Relaxed surfaces of O3BaNb (Pm-3m)

Miller indices refer to the conventional cell with roughly a = 4.1 Å. A slab's termination, or an adsorbate's site, needn't be the most stable one. Unless it was free, the lattice is the bulk crystal's, which may come from another functional.

A (100) slab with BaO beyond the crystal's formula (Ba4Nb3O10), relaxed in r2SCAN:
17
Lattice="4.1003 0 0 0 4.1003 0 0 0 28.101" pbc="T T F"
Ba 0 0 7.981
O 2.05 2.05 7.961
O 2.05 0 9.932
O 0 2.05 9.932
Nb 2.05 2.05 9.931
Ba 0 0 12.018
O 2.05 2.05 11.973
O 2.05 0 14.05
O 0 2.05 14.05
Nb 2.05 2.05 14.05
Ba 0 0 16.083
O 2.05 2.05 16.128
O 2.05 0 18.169
O 0 2.05 18.169
Nb 2.05 2.05 18.17
Ba 0 0 20.12
O 2.05 2.05 20.14

A (100) slab with O2 beyond the crystal's formula (Ba6Nb6O20), relaxed in r2SCAN:
32
Lattice="4.1003 0 0 0 8.2006 0 0 0 28.101" pbc="T T F"
Ba 0 0 7.964
O 2.05 1.753 8.042
O 2.05 6.448 8.042
Nb 2.05 2.096 9.821
Nb 2.05 6.105 9.821
O 0 2.025 10.019
O 2.05 4.1 10.028
O 0 6.176 10.019
O 2.05 0 10.123
Ba 0 4.1 11.943
Ba 0 0 11.975
O 2.05 2.072 12.072
O 2.05 6.129 12.072
O 2.05 0 14.05
O 0 2.056 14.05
Nb 2.05 2.057 14.05
O 2.05 4.1 14.05
O 0 6.145 14.05
Nb 2.05 6.144 14.05
O 2.05 2.072 16.029
O 2.05 6.129 16.029
Ba 0 0 16.126
Ba 0 4.1 16.158
O 2.05 0 17.978
O 0 2.025 18.082
O 2.05 4.1 18.073
O 0 6.176 18.082
Nb 2.05 2.096 18.28
Nb 2.05 6.105 18.28
Ba 0 0 20.137
O 2.05 1.753 20.059
O 2.05 6.448 20.059
